Relaxed structures from a DFT study of these cases:
- a Ga dangling bond (backed by three N) with added F near the interface of SiO2 on the polar faces of Al0.25Ga0.75N
- a Ga dangling bond (backed by three N) near the interface of SiO2 on the polar faces of Al0.25Ga0.75N

They can include metastable forms and reference structures, such as a clean host or a free molecule. Learned potentials proposed many of the starting structures, and made any amorphous part.

A periodic cell (Al20FGa59H6N75O73Si33, net moment 1 μB), relaxed in r2SCAN:
267
Lattice="11.4786 0 0 -0.4415 11.4701 0 0.8757 -0.6175 24.9292" pbc="T T T"
N 8.525 7.145 0.432
N 2.246 8.835 0.361
N 4.635 11.104 0.502
N 9.403 4.146 0.677
N 6.249 4.875 0.722
N 3.287 5.711 0.691
N 0.164 6.438 0.686
N 5.429 7.93 0.668
N 1.88 0.406 0.843
N 1.035 3.39 0.846
N 10.74 9.562 0.832
N 7.796 10.36 0.774
N 10.377 1.127 0.917
N 7.227 1.893 0.859
N 4.133 2.701 0.939
Ga 4.03 9.351 1.033
Ga 8.035 5.399 1.242
Ga 1.92 7.029 1.243
Ga 10.303 7.704 1.224
Ga 7.3 8.53 1.169
Ga 6.788 0.072 1.337
Ga 3.746 0.851 1.291
Ga 11.154 4.695 1.334
Al 5.016 6.14 1.315
Al 1.036 10.065 1.271
Ga 9.015 2.383 1.403
Ga 2.784 3.973 1.424
Al 9.479 10.857 1.434
Al 0.595 1.65 1.451
Ga 5.912 3.158 1.496
N 3.985 9.287 2.967
N 7.245 8.475 3.085
N 8.036 5.443 3.236
N 5.014 6.252 3.237
N 1.975 7.01 3.238
N 10.284 7.712 3.206
N 1.076 9.988 3.188
N 6.763 0.062 3.292
N 3.723 0.863 3.27
N 0.625 1.644 3.316
N 8.971 2.397 3.348
N 11.17 4.686 3.281
Al 5.414 8.094 3.335
N 9.432 10.79 3.307
N 5.911 3.211 3.409
N 2.816 4.009 3.357
Al 2.381 8.77 3.829
Ga 1.95 0.328 3.874
Ga 10.323 1.115 3.932
Ga 4.123 2.653 3.948
Ga 1.035 3.435 3.945
Ga 9.392 4.203 3.927
Al 6.322 4.989 3.922
Al 3.274 5.763 3.906
Ga 0.171 6.478 3.873
Ga 8.514 7.222 3.868
Ga 10.773 9.499 3.863
Ga 7.649 10.235 3.914
Ga 4.55 10.995 3.905
Ga 7.205 1.856 3.964
F 5.503 8.99 4.798
N 1.943 0.337 5.824
N 6.336 4.937 5.824
N 3.248 5.736 5.814
N 8.529 7.242 5.842
N 2.465 8.736 5.781
N 10.793 9.505 5.816
N 10.323 1.104 5.867
N 7.204 1.813 5.903
N 4.117 2.65 5.891
N 0.995 3.436 5.878
N 9.448 4.212 5.878
N 0.211 6.449 5.851
N 7.637 10.275 5.893
N 4.579 11.032 5.91
Al 1.961 6.987 6.425
Al 6.768 0.066 6.496
Ga 3.699 0.846 6.5
Ga 0.619 1.612 6.477
Ga 8.988 2.39 6.464
Ga 5.911 3.148 6.5
Ga 2.774 3.944 6.467
Al 11.193 4.696 6.46
Ga 8.085 5.459 6.533
Ga 10.322 7.734 6.463
Al 4.169 9.269 6.534
Ga 1.086 10.02 6.452
Ga 9.442 10.773 6.461
Ga 4.994 6.075 6.632
N 5.446 7.886 6.574
Ga 7.265 8.494 6.639
N 11.195 4.667 8.346
N 1.952 6.962 8.331
N 6.774 0.097 8.402
N 0.659 1.572 8.423
N 8.988 2.381 8.386
N 2.813 3.917 8.407
N 10.295 7.764 8.418
N 1.077 10.089 8.427
N 9.452 10.768 8.403
N 3.676 0.898 8.459
N 5.88 3.213 8.46
N 8.044 5.444 8.494
N 4.158 9.272 8.469
N 5.054 6.182 8.627
N 7.2 8.488 8.598
Ga 10.323 1.101 8.989
Ga 7.222 1.897 9.045
Al 4.124 2.679 8.967
Ga 1.037 3.383 9.049
Ga 9.43 4.162 9.033
Ga 0.143 6.463 8.953
Ga 2.376 8.757 8.968
Al 1.966 0.366 9.063
Ga 3.255 5.67 9.1
Ga 10.791 9.536 9.088
Ga 7.683 10.299 9.065
Ga 4.567 11.066 9.076
Al 6.344 4.921 9.196
Ga 8.556 7.225 9.172
Al 5.434 8.004 9.171
N 4.099 2.734 10.805
N 10.315 1.119 10.895
N 9.445 4.099 10.946
N 0.163 6.483 10.879
N 2.358 8.674 10.903
N 2.001 0.388 11.015
N 7.27 1.914 10.998
N 1.001 3.303 10.995
N 7.71 10.303 10.978
N 6.338 4.919 11.148
N 3.194 5.713 11.084
N 8.565 7.233 11.109
N 10.84 9.579 11.093
N 4.548 11.035 11.063
N 5.355 8.076 11.182
Al 1.872 6.948 11.261
Ga 3.811 1.006 11.537
Ga 11.209 4.668 11.532
Ga 6.806 0.121 11.571
Al 0.562 1.536 11.58
Al 9.036 2.366 11.579
Ga 5.834 3.075 11.613
Ga 1.188 10.055 11.611
Ga 9.454 10.834 11.568
Ga 2.75 3.878 11.692
Ga 8.18 5.397 11.704
Ga 7.232 8.539 11.719
Al 3.956 9.337 11.675
Ga 4.987 6.213 11.827
Ga 10.358 7.742 11.776
O 5.084 1.966 13.053
O 2.677 9.784 13.123
O 11.729 0.944 13.199
H 2.776 3.721 13.207
O 6.971 -0.046 13.341
O 9.331 2.128 13.272
O 11.414 5.138 13.272
H 10.623 7.869 13.282
O 8.718 5.221 13.411
O 7.538 8.915 13.491
O 4.996 6.027 13.654
O 9.109 11.031 13.783
Si 10.315 1.077 13.987
Si 7.521 10.409 14.078
Si 10.114 5.23 14.208
O 3.268 7.705 14.601
Si 5.224 2.271 14.66
Si 3.015 9.293 14.682
O 6.404 3.411 14.769
O 4.417 10.039 14.909
Si 4.133 6.368 14.97
O 3.753 2.726 15.154
O 10.115 6.558 15.176
O 10.189 4.007 15.253
O 2.99 5.241 15.257
O 10.646 1.457 15.522
O 5.623 1.019 15.588
O 6.931 10.47 15.599
O 1.176 3.225 15.709
Si 2.706 3.751 15.831
O 1.903 9.57 15.819
O 7.758 5.608 15.886
Si 5.382 10.915 15.868
Si 11.089 2.949 16.04
Si 7.133 4.091 16.06
O 5.028 6.612 16.342
Si 8.958 6.681 16.28
O 8.649 8.28 16.512
O 10.927 9.677 16.627
O 8.146 3.031 16.744
O 5.925 4.293 17.128
Si 0.971 9.412 17.151
Si 9.484 9.411 17.339
O 3.01 3.778 17.397
O 4.865 10.563 17.351
O 10.634 3.062 17.603
O 8.631 10.766 17.624
Si 5.585 5.785 17.659
O 9.471 6.187 17.737
O 1.075 7.944 17.879
Si 9.072 2.98 18.087
O 1.433 10.55 18.231
O 6.917 6.301 18.478
Si 3.137 4.62 18.746
O 4.393 5.649 18.734
O 9.895 8.927 18.836
Si 5.367 -0.45 18.901
O 8.871 1.603 18.886
O 1.826 5.549 18.936
Si 8.424 5.796 18.913
Si 8.473 0.049 18.954
O 6.898 -0.065 19.146
O 4.485 0.903 19.109
O 8.576 4.184 19.071
Si 1.381 7.073 19.239
Si 1.682 -0.356 19.755
O 3.384 3.452 19.821
O 4.451 9.733 19.787
O 2.098 1.193 19.96
O 2.601 7.821 19.985
Si 3.581 1.87 20.071
O 11.571 6.892 20.224
Si 9.959 9.855 20.176
O 11.185 10.896 20.175
O 8.891 6.529 20.269
O 8.651 10.782 20.261
Si 3.262 9.111 20.699
O 2.142 10.274 20.798
Si 10.193 7.136 21.021
O 10.061 8.726 21.309
O 4.34 1.911 21.492
O 5.78 -0.251 22.034
O 3.618 8.649 22.224
O 10.123 6.443 22.514
Si 5.247 1.158 22.57
O 5.344 4.144 23.232
O 1.485 7.326 23.189
O 6.153 8.644 23.16
O 6.464 1.911 23.346
O 11.485 4.265 23.276
O 2.751 4.73 23.301
O 10.193 1.907 23.374
O 8.786 4.102 23.364
O 7.417 6.254 23.358
O 8.248 -0.564 23.455
O 1.556 0.919 23.496
O 4.714 6.585 23.501
Si 2.627 8.397 23.503
Ga 6.058 10.402 23.464
Si 8.983 6.72 23.63
O 8.768 8.317 23.557
O 1.961 9.891 23.616
O 10.379 10.351 23.559
O 4.132 0.653 23.711
Ga 7.027 3.689 23.704
Ga 1.179 5.58 23.655
Si 10.211 3.452 23.788
Si 4.206 5.066 23.815
Si 6.168 7.228 23.807
Ga 11.293 0.595 23.864
Si 8.901 9.868 23.933
Si 2.713 -0.043 24.011
H 1.937 2.755 24.749
H 11.555 9.04 24.74
H 8.067 1.252 24.762
H 5.097 2.129 24.855

A periodic cell (Al20FGa59H6N75O73Si33, charge -1), relaxed in r2SCAN:
267
Lattice="11.4786 0 0 -0.4415 11.4701 0 0.8757 -0.6175 24.9292" pbc="T T T"
N 2.274 8.834 0.411
N 8.515 7.157 0.456
N 4.624 11.065 0.55
N 9.412 4.152 0.679
N 6.243 4.903 0.745
N 3.302 5.723 0.724
N 0.165 6.441 0.704
N 5.428 7.936 0.651
N 7.233 1.927 0.829
N 10.75 9.563 0.837
N 7.791 10.331 0.806
N 1.88 0.409 0.854
N 10.377 1.128 0.922
N 4.138 2.699 0.946
N 1.041 3.391 0.853
Ga 10.297 7.708 1.233
Ga 4.078 9.296 1.183
Ga 6.798 0.104 1.315
Ga 3.75 0.846 1.303
Ga 11.159 4.696 1.346
Ga 8.037 5.403 1.256
Ga 1.923 7.031 1.273
Ga 7.241 8.503 1.268
Al 1.047 10.062 1.286
Ga 9.016 2.39 1.407
Ga 2.795 3.978 1.437
Al 5.029 6.196 1.389
Al 9.48 10.851 1.439
Al 0.597 1.651 1.461
Ga 5.914 3.176 1.502
N 4.013 9.215 3.12
N 6.79 0.165 3.237
N 8.047 5.425 3.244
N 10.302 7.71 3.212
N 7.25 8.418 3.166
N 1.08 9.988 3.2
N 3.713 0.871 3.275
N 0.628 1.645 3.323
N 8.99 2.408 3.348
N 11.177 4.685 3.29
N 5.017 6.244 3.289
N 1.967 6.999 3.259
N 9.45 10.797 3.307
N 5.906 3.225 3.412
N 2.814 4.006 3.367
Ga 1.95 0.327 3.882
Ga 10.325 1.117 3.936
Ga 9.401 4.202 3.931
Al 6.319 4.992 3.93
Al 3.279 5.76 3.918
Ga 0.175 6.473 3.881
Ga 8.539 7.203 3.873
Al 5.449 8.057 3.893
Al 2.367 8.758 3.859
Ga 10.773 9.5 3.868
Ga 7.646 10.268 3.906
Ga 4.573 11.027 3.9
Ga 7.214 1.89 3.954
Ga 4.124 2.657 3.951
Ga 1.039 3.434 3.95
F 5.841 9.67 4.584
N 1.924 0.344 5.832
N 6.33 4.938 5.833
N 3.221 5.734 5.826
N 8.527 7.233 5.844
N 2.412 8.731 5.804
N 10.789 9.505 5.822
N 10.323 1.113 5.874
N 7.194 1.827 5.901
N 4.106 2.656 5.897
N 0.99 3.439 5.886
N 9.444 4.206 5.883
N 0.189 6.445 5.862
N 5.385 7.89 5.895
N 7.691 10.319 5.927
N 4.537 11.062 5.948
Al 1.935 6.978 6.424
Ga 1.072 10.024 6.45
Al 6.762 0.072 6.482
Ga 3.675 0.858 6.508
Ga 0.61 1.622 6.476
Ga 8.977 2.388 6.458
Ga 5.9 3.162 6.492
Ga 2.772 3.953 6.463
Al 11.182 4.692 6.459
Ga 8.077 5.456 6.518
Ga 10.301 7.738 6.456
Ga 7.164 8.491 6.501
Al 4.159 9.242 6.455
Ga 9.457 10.779 6.473
Ga 5 6.174 6.555
N 11.184 4.66 8.35
N 1.934 6.953 8.336
N 6.765 0.098 8.393
N 0.647 1.573 8.428
N 8.977 2.377 8.386
N 2.806 3.911 8.409
N 10.279 7.762 8.414
N 4.181 9.223 8.388
N 1.074 10.087 8.429
N 9.457 10.764 8.42
N 3.659 0.892 8.475
N 5.866 3.211 8.46
N 8.036 5.433 8.483
N 7.141 8.467 8.485
N 5.057 6.209 8.556
Ga 0.121 6.457 8.943
Ga 2.387 8.753 8.921
Ga 10.312 1.101 8.985
Ga 7.209 1.895 9.031
Al 4.115 2.674 8.96
Ga 1.032 3.383 9.046
Ga 9.416 4.157 9.025
Ga 7.663 10.271 8.999
Ga 4.56 11.037 9.019
Al 1.949 0.362 9.056
Ga 3.269 5.67 9.057
Ga 8.518 7.23 9.112
Ga 10.789 9.525 9.077
Al 6.325 4.93 9.156
Al 5.426 7.99 9.152
N 4.087 2.725 10.803
N 10.303 1.116 10.896
N 9.436 4.093 10.943
N 0.154 6.48 10.873
N 2.362 8.677 10.865
N 7.695 10.281 10.929
N 1.981 0.378 11.012
N 7.259 1.904 10.988
N 0.994 3.3 10.998
N 4.534 11.015 11.026
N 6.322 4.918 11.123
N 3.198 5.711 11.051
N 8.541 7.232 11.062
N 10.832 9.565 11.087
Al 1.873 6.946 11.194
N 5.347 8.068 11.161
Ga 6.795 0.103 11.529
Ga 3.795 0.985 11.484
Ga 11.201 4.665 11.524
Ga 9.436 10.821 11.517
Al 0.55 1.534 11.578
Al 9.02 2.36 11.572
Ga 5.826 3.069 11.598
Ga 1.178 10.039 11.578
Ga 2.746 3.881 11.678
Ga 8.166 5.398 11.674
Ga 7.223 8.531 11.694
Al 3.948 9.326 11.658
Ga 4.978 6.206 11.809
Ga 10.334 7.73 11.75
O 5.095 1.979 13.053
O 2.681 9.742 13.115
O 11.716 0.958 13.202
H 2.783 3.759 13.197
O 6.949 -0.077 13.303
O 9.306 2.126 13.269
O 11.398 5.131 13.268
H 10.553 7.842 13.263
O 8.7 5.246 13.394
O 7.536 8.903 13.468
O 4.991 6.038 13.643
O 9.092 11.03 13.777
Si 10.295 1.074 13.976
Si 7.511 10.399 14.052
Si 10.094 5.235 14.195
O 3.277 7.701 14.646
Si 5.225 2.273 14.655
Si 3.01 9.285 14.684
O 6.397 3.421 14.783
O 4.395 10.057 14.919
Si 4.144 6.36 14.973
O 3.75 2.713 15.162
O 10.169 4.008 15.241
O 10.106 6.555 15.176
O 3.001 5.23 15.257
O 10.628 1.459 15.513
O 5.637 1.024 15.584
O 6.925 10.461 15.575
O 1.167 3.229 15.696
Si 2.702 3.743 15.829
O 1.886 9.563 15.816
O 7.759 5.596 15.9
Si 5.385 10.918 15.864
Si 11.078 2.952 16.022
Si 7.134 4.08 16.075
O 5.048 6.588 16.343
Si 8.956 6.675 16.287
O 8.641 8.272 16.519
O 10.919 9.673 16.641
O 8.148 3.014 16.75
O 5.935 4.274 17.156
Si 0.967 9.407 17.158
Si 9.472 9.404 17.348
O 2.993 3.775 17.398
O 4.891 10.565 17.356
O 10.637 3.065 17.591
O 8.611 10.755 17.631
Si 5.592 5.771 17.671
O 9.475 6.186 17.743
O 1.072 7.944 17.896
Si 9.079 2.973 18.088
O 1.437 10.549 18.231
O 6.922 6.292 18.491
Si 3.133 4.614 18.749
O 4.391 5.641 18.734
O 9.88 8.919 18.844
Si 5.37 -0.448 18.907
O 8.89 1.595 18.889
O 1.827 5.548 18.945
Si 8.434 5.792 18.924
Si 8.473 0.046 18.967
O 4.48 0.901 19.099
O 8.586 4.178 19.071
O 6.897 -0.049 19.168
Si 1.383 7.072 19.258
Si 1.685 -0.363 19.758
O 3.385 3.444 19.822
O 4.448 9.737 19.791
O 2.102 1.185 19.966
O 2.61 7.818 19.994
Si 3.587 1.862 20.078
O 11.576 6.885 20.244
Si 9.959 9.847 20.184
O 11.184 10.891 20.164
O 8.903 6.521 20.278
O 8.652 10.777 20.27
Si 3.268 9.108 20.717
O 2.137 10.264 20.802
Si 10.198 7.128 21.049
O 10.075 8.723 21.315
O 4.358 1.895 21.488
O 5.784 -0.263 22.07
O 3.633 8.651 22.234
O 10.116 6.446 22.539
Si 5.26 1.156 22.589
O 6.164 8.625 23.11
O 5.345 4.159 23.245
O 1.532 7.315 23.211
O 6.467 1.931 23.347
O 11.488 4.278 23.273
O 2.76 4.709 23.343
O 10.216 1.916 23.363
O 8.788 4.094 23.372
O 7.414 6.248 23.367
O 8.215 -0.578 23.515
O 1.556 0.89 23.486
O 4.698 6.594 23.512
O 8.761 8.32 23.544
Si 2.673 8.383 23.542
Ga 6.027 10.361 23.508
O 1.997 9.876 23.637
O 10.351 10.354 23.575
O 4.131 0.664 23.721
Ga 7.026 3.717 23.735
Ga 1.194 5.575 23.684
Si 8.972 6.731 23.66
Si 10.22 3.458 23.793
Si 6.163 7.232 23.813
Ga 11.291 0.591 23.878
Si 4.212 5.073 23.854
Si 2.72 -0.05 24.026
Si 8.881 9.854 23.971
H 8.079 1.305 24.733
H 11.568 9.037 24.745
H 1.947 2.763 24.757
H 5.099 2.133 24.862

A periodic cell (Al20FGa59H6N75O73Si33, charge -1), relaxed in r2SCAN:
267
Lattice="11.4786 0 0 -0.4415 11.4701 0 0.8757 -0.6175 24.9292" pbc="T T T"
N 2.294 8.828 0.438
N 8.491 7.178 0.483
N 9.407 4.17 0.648
N 4.598 11.051 0.553
N 6.242 4.887 0.741
N 3.293 5.707 0.723
N 0.16 6.437 0.698
N 5.419 7.927 0.681
N 7.221 1.901 0.837
N 1.032 3.384 0.847
N 10.764 9.546 0.801
N 7.78 10.323 0.811
N 1.868 0.408 0.853
N 10.371 1.128 0.899
N 4.133 2.69 0.952
Ga 10.292 7.706 1.232
Ga 4.089 9.293 1.216
Ga 6.773 0.08 1.323
Ga 3.735 0.842 1.312
Ga 11.152 4.691 1.341
Ga 8.032 5.405 1.254
Ga 1.918 7.023 1.271
Ga 7.218 8.521 1.313
Al 1.05 10.058 1.281
Ga 9.012 2.401 1.378
Ga 2.783 3.963 1.436
Al 5.021 6.167 1.38
Al 9.495 10.838 1.403
Al 0.581 1.646 1.463
Ga 5.914 3.16 1.506
N 6.694 0.065 3.232
N 8.027 5.464 3.239
N 10.28 7.703 3.209
N 4.097 9.209 3.216
N 1.116 9.976 3.195
N 9.503 10.738 3.245
N 3.704 0.857 3.283
N 0.623 1.643 3.321
N 8.989 2.484 3.283
N 11.183 4.696 3.284
N 5.003 6.216 3.278
N 1.973 7.009 3.257
N 7.156 8.48 3.253
N 5.9 3.212 3.412
N 2.804 3.996 3.366
Ga 10.793 9.487 3.849
Ga 1.936 0.329 3.883
Ga 10.297 1.115 3.945
Ga 9.395 4.228 3.911
Al 6.318 4.975 3.926
Al 3.262 5.745 3.91
Ga 0.168 6.476 3.878
Ga 8.511 7.23 3.895
Al 5.426 7.987 3.868
Al 2.384 8.754 3.883
Ga 7.663 10.294 3.925
Ga 4.552 11.015 3.901
Ga 7.219 1.865 3.975
Ga 4.122 2.652 3.951
Ga 1.026 3.426 3.953
F 8.532 0.587 4.709
N 1.963 0.338 5.833
N 6.314 4.99 5.827
N 3.227 5.76 5.817
N 5.402 8.014 5.784
N 2.407 8.738 5.815
N 10.78 9.507 5.81
N 10.421 1.135 5.935
N 4.095 2.66 5.896
N 1.003 3.456 5.887
N 9.445 4.207 5.87
N 0.187 6.449 5.858
N 8.527 7.216 5.854
N 4.607 11.007 5.88
N 7.114 1.913 5.974
N 7.6 10.191 5.957
Al 1.925 6.985 6.424
Al 4.149 9.258 6.449
Ga 9.424 10.783 6.442
Al 6.787 0.088 6.473
Ga 3.721 0.841 6.478
Ga 0.668 1.635 6.504
Ga 8.979 2.38 6.451
Ga 5.864 3.221 6.522
Ga 2.775 3.968 6.461
Al 11.18 4.692 6.455
Ga 8.082 5.442 6.518
Ga 5 6.251 6.506
Ga 10.298 7.741 6.455
Ga 7.166 8.447 6.532
Ga 1.056 10.035 6.45
N 11.185 4.665 8.348
N 1.931 6.961 8.334
N 6.767 0.104 8.389
N 3.683 0.886 8.446
N 8.982 2.383 8.387
N 2.811 3.923 8.405
N 10.277 7.766 8.412
N 4.185 9.23 8.373
N 1.073 10.095 8.427
N 9.445 10.764 8.398
N 0.676 1.584 8.454
N 5.851 3.243 8.485
N 8.036 5.436 8.482
N 5.057 6.247 8.513
N 7.131 8.452 8.505
Ga 0.117 6.461 8.942
Ga 2.386 8.762 8.914
Ga 10.321 1.103 8.963
Ga 7.206 1.911 9.014
Al 4.112 2.678 8.959
Ga 9.417 4.159 9.025
Ga 3.277 5.684 9.04
Ga 7.66 10.27 8.989
Ga 4.572 11.042 9.026
Al 1.97 0.367 9.055
Ga 1.037 3.397 9.053
Ga 8.521 7.227 9.119
Ga 10.781 9.533 9.065
Al 6.32 4.956 9.15
Al 5.42 8.003 9.168
N 4.079 2.724 10.801
N 10.307 1.12 10.88
N 9.437 4.103 10.944
N 0.156 6.487 10.872
N 2.366 8.687 10.858
N 7.695 10.285 10.921
N 1.994 0.383 11.011
N 7.258 1.913 10.978
N 0.997 3.312 11.004
N 3.206 5.721 11.035
N 4.537 11.019 11.026
N 6.319 4.935 11.117
N 8.545 7.237 11.066
N 10.83 9.572 11.075
Al 1.878 6.954 11.18
N 5.343 8.077 11.166
Ga 6.8 0.111 11.522
Ga 3.804 0.991 11.504
Ga 11.201 4.673 11.528
Ga 9.437 10.829 11.505
Al 0.553 1.539 11.565
Al 9.023 2.364 11.559
Ga 5.825 3.079 11.579
Ga 1.175 10.046 11.563
Ga 2.749 3.893 11.674
Ga 8.166 5.404 11.676
Ga 10.338 7.739 11.749
Ga 7.225 8.538 11.691
Al 3.947 9.334 11.666
Ga 4.977 6.215 11.813
O 5.092 1.98 13.046
O 2.691 9.736 13.119
O 11.72 0.962 13.189
H 2.802 3.794 13.194
O 6.951 -0.069 13.297
O 9.31 2.13 13.256
O 11.396 5.14 13.271
H 10.56 7.859 13.262
O 8.697 5.255 13.397
O 7.534 8.91 13.465
O 4.99 6.041 13.646
O 9.095 11.035 13.765
Si 10.299 1.078 13.963
Si 7.514 10.407 14.045
Si 10.091 5.238 14.197
Si 5.223 2.274 14.65
O 3.28 7.7 14.66
Si 3.014 9.284 14.691
O 6.396 3.421 14.782
O 4.399 10.056 14.927
Si 4.148 6.36 14.98
O 3.747 2.714 15.155
O 10.165 4.006 15.238
O 10.107 6.553 15.185
O 3.005 5.231 15.265
O 10.631 1.459 15.502
O 5.634 1.025 15.579
O 6.933 10.472 15.569
O 1.166 3.232 15.691
Si 2.701 3.743 15.828
O 1.887 9.56 15.821
O 7.762 5.589 15.909
Si 5.391 10.922 15.864
Si 11.077 2.951 16.016
Si 7.134 4.073 16.078
O 5.057 6.583 16.347
Si 8.958 6.67 16.296
O 8.639 8.266 16.527
O 10.918 9.668 16.649
O 8.147 3.005 16.751
O 5.937 4.267 17.16
Si 0.967 9.402 17.163
O 2.99 3.77 17.398
Si 9.472 9.398 17.356
O 4.906 10.57 17.358
O 10.638 3.059 17.586
O 8.608 10.747 17.64
Si 5.596 5.764 17.676
O 9.477 6.183 17.754
O 1.067 7.94 17.905
Si 9.082 2.966 18.087
O 1.44 10.542 18.236
O 6.925 6.282 18.502
Si 3.131 4.61 18.749
O 4.39 5.635 18.735
Si 5.375 -0.448 18.911
O 8.897 1.589 18.891
O 1.825 5.544 18.947
Si 8.438 5.783 18.934
O 9.88 8.912 18.851
Si 8.475 0.041 18.975
O 4.481 0.898 19.102
O 8.59 4.169 19.073
O 6.9 -0.048 19.183
Si 1.38 7.067 19.266
Si 1.688 -0.37 19.764
O 3.381 3.44 19.821
O 4.451 9.732 19.786
O 2.102 1.18 19.967
O 2.61 7.814 19.997
Si 3.585 1.859 20.078
Si 9.961 9.84 20.192
O 11.188 10.881 20.171
O 8.909 6.505 20.293
O 11.58 6.877 20.262
O 8.657 10.773 20.278
Si 3.273 9.103 20.717
O 2.144 10.26 20.808
Si 10.199 7.121 21.066
O 10.076 8.716 21.323
O 4.355 1.897 21.489
O 5.765 -0.271 22.074
O 3.651 8.642 22.229
Si 5.251 1.154 22.59
O 10.109 6.455 22.566
O 6.15 8.619 23.136
O 5.35 4.165 23.239
O 11.484 4.285 23.239
O 1.562 7.307 23.224
O 6.46 1.925 23.347
O 10.218 1.923 23.344
O 8.78 4.094 23.348
O 2.758 4.694 23.338
O 7.403 6.247 23.393
O 8.187 -0.576 23.53
O 1.552 0.865 23.46
O 4.685 6.593 23.534
O 8.737 8.328 23.537
Si 2.707 8.372 23.548
Ga 6.001 10.355 23.515
O 2.028 9.863 23.646
O 10.325 10.357 23.575
O 4.124 0.672 23.727
Ga 7.026 3.706 23.73
Ga 1.194 5.567 23.68
Si 8.957 6.746 23.679
Si 10.216 3.467 23.768
Si 6.152 7.227 23.837
Ga 11.285 0.593 23.864
Si 4.207 5.061 23.854
Si 2.718 -0.055 24.025
Si 8.859 9.857 23.975
H 8.047 1.263 24.741
H 11.605 8.995 24.708
H 1.94 2.755 24.751
H 5.092 2.117 24.868
